Relaxed structures: P6/mmm TaB2(10-11) on F-43m CdSe(110)

4 cells of TaB2(10-11) on 2 of CdSe(110), with [1-210] along [001]; the film is strained by +1.6% and −0.9% in the plane and +0.2% along its normal. The learned potential PET-MAD placed the film on the substrate, for up to three pairs of terminations. DFT then relaxed up to 6 Å on each side of the interface, with the rest of the substrate held and the rest of the film rigid, and the same atoms of each slab alone.

The interface (48 B, 22 Cd, 22 Se and 24 Ta atoms), relaxed in r2SCAN+rVV10:
116
Lattice="0 6.1109 0 -8.6421 0 0 0 0 48" pbc="T T F"
Se -6.476 1.693 6.525
Se -2.155 1.693 6.525
Cd -8.637 0.479 7.257
Cd -4.316 0.479 7.257
Cd -6.477 3.071 8.749
Cd -2.156 3.071 8.749
Se -8.639 4.598 8.919
Se -4.318 4.598 8.919
Se -6.477 1.574 10.986
Se -2.156 1.574 10.986
Cd -8.637 0.041 11.075
Cd -4.316 0.041 11.075
Cd -6.482 3.055 13.181
Cd -2.16 3.055 13.181
Se -4.321 4.583 13.181
Se 0 4.583 13.181
Cd -4.321 0 15.342
Cd 0 0 15.342
Se -6.482 1.528 15.342
Se -2.16 1.528 15.342
Cd -6.482 3.055 17.502
Cd -2.16 3.055 17.502
Se -4.321 4.583 17.502
Se 0 4.583 17.502
Cd -4.321 0 19.663
Cd 0 0 19.663
Se -6.482 1.528 19.663
Se -2.16 1.528 19.663
Cd -6.482 3.055 21.823
Cd -2.16 3.055 21.823
Se -4.321 4.583 21.823
Se 0 4.583 21.823
Cd -0.032 0.133 23.879
Se -6.446 1.513 23.946
Se -2.226 1.558 24.01
Cd -4.318 6.058 24.017
Se -0.079 4.618 25.939
Cd -6.505 3.163 26.002
Cd -2.11 2.998 26.217
Se -4.263 4.567 26.207
Se -6.838 1.694 28.106
Cd -8.198 5.396 28.352
Cd -5.205 5.66 28.369
Se -1.842 1.981 28.765
B -0.536 1.981 30.428
B -4.893 0.44 30.548
B -4.921 3.499 30.517
B -0.605 5.031 30.483
Ta -6.775 1.981 30.845
Ta -2.482 0.44 30.904
Ta -2.479 3.487 30.906
Ta -6.75 5.014 30.898
B -8.636 0.456 31.04
B -4.338 1.976 31.002
B -8.629 3.499 31.015
B -4.282 5.008 30.957
B -7.504 0.455 32.526
B -3.182 1.968 32.545
B -7.509 3.482 32.527
B -3.19 5.021 32.573
Ta -5.04 0.437 32.907
Ta -0.721 1.972 32.923
Ta -5.042 3.489 32.922
Ta -0.738 5.029 32.886
B -2.603 0.44 33.236
B -6.926 1.968 33.24
B -2.598 3.494 33.237
B -6.918 5.023 33.21
B -1.428 0.443 34.621
B -5.751 1.964 34.618
B -1.429 3.494 34.623
B -5.758 5.025 34.622
Ta -7.626 0.437 34.975
Ta -3.299 1.966 34.968
Ta -7.633 3.501 34.978
Ta -3.321 5.022 35.004
B -5.181 0.439 35.315
B -0.86 1.967 35.315
B -5.181 3.495 35.315
B -0.86 5.023 35.315
B -4.046 0.439 36.703
B -8.367 1.967 36.703
B -4.046 3.495 36.703
B -8.367 5.022 36.703
Ta -1.609 0.439 37.048
Ta -5.93 1.966 37.048
Ta -1.609 3.494 37.048
Ta -5.93 5.022 37.048
B -7.807 0.44 37.394
B -3.486 1.967 37.394
B -7.807 3.495 37.394
B -3.486 5.023 37.394
B -6.647 0.44 38.779
B -2.326 1.967 38.779
B -6.647 3.495 38.779
B -2.326 5.023 38.779
Ta -4.205 0.438 39.111
Ta -8.526 1.966 39.111
Ta -4.205 3.494 39.111
Ta -8.526 5.021 39.111
B -1.73 0.44 39.46
B -6.051 1.968 39.46
B -1.73 3.496 39.46
B -6.051 5.024 39.46
Ta -6.796 0.44 41.097
B -0.607 0.441 41.15
B -4.928 1.968 41.15
Ta -2.475 1.968 41.097
Ta -6.796 3.495 41.097
B -0.607 3.496 41.15
B -4.928 5.024 41.15
Ta -2.475 5.023 41.097
B -4.275 0.44 41.503
B -8.596 1.968 41.503
B -4.275 3.496 41.503
B -8.596 5.023 41.503

The strained slab of P6/mmm TaB2(10-11) alone (48 B and 24 Ta atoms), relaxed in r2SCAN+rVV10:
72
Lattice="0 6.1109 0 -8.6421 0 0 0 0 24" pbc="T T F"
B -5.03 0.448 6.496
B -0.709 1.976 6.495
B -5.03 3.503 6.496
B -0.709 5.031 6.495
B -0.063 0.448 6.803
B -4.384 1.976 6.806
B -0.063 3.503 6.802
B -4.384 5.031 6.806
Ta -2.533 0.448 6.913
Ta -6.855 1.976 6.913
Ta -2.533 3.504 6.913
Ta -6.855 5.031 6.913
B -7.588 0.448 8.546
B -3.267 1.976 8.546
B -7.588 3.503 8.546
B -3.267 5.031 8.546
Ta -5.11 0.448 8.906
Ta -0.789 1.976 8.905
Ta -5.11 3.503 8.906
Ta -0.789 5.031 8.905
B -2.661 0.448 9.218
B -6.982 1.976 9.218
B -2.661 3.503 9.218
B -6.982 5.031 9.218
B -1.487 0.448 10.606
B -5.808 1.976 10.606
B -1.487 3.504 10.606
B -5.808 5.031 10.606
Ta -7.676 0.448 10.969
Ta -3.355 1.976 10.969
Ta -7.676 3.503 10.969
Ta -3.355 5.031 10.969
B -5.237 0.448 11.307
B -0.916 1.976 11.307
B -5.237 3.504 11.307
B -0.916 5.031 11.307
B -4.103 0.448 12.695
B -8.424 1.976 12.695
B -4.103 3.503 12.695
B -8.424 5.031 12.695
Ta -1.665 0.447 13.04
Ta -5.987 1.975 13.04
Ta -1.665 3.502 13.04
Ta -5.987 5.03 13.04
B -7.864 0.448 13.385
B -3.542 1.976 13.385
B -7.864 3.504 13.385
B -3.542 5.031 13.385
B -6.704 0.448 14.771
B -2.383 1.976 14.771
B -6.704 3.504 14.771
B -2.383 5.031 14.771
Ta -4.262 0.447 15.103
Ta -8.583 1.975 15.103
Ta -4.262 3.502 15.103
Ta -8.583 5.03 15.103
B -1.787 0.449 15.451
B -6.108 1.977 15.451
B -1.787 3.504 15.451
B -6.108 5.032 15.451
Ta -6.853 0.449 17.089
B -0.664 0.449 17.141
B -4.985 1.977 17.141
Ta -2.532 1.976 17.089
Ta -6.853 3.504 17.089
B -0.664 3.505 17.141
B -4.985 5.032 17.141
Ta -2.532 5.032 17.089
B -4.331 0.449 17.494
B -0.011 1.976 17.494
B -4.331 3.504 17.494
B -0.011 5.032 17.494
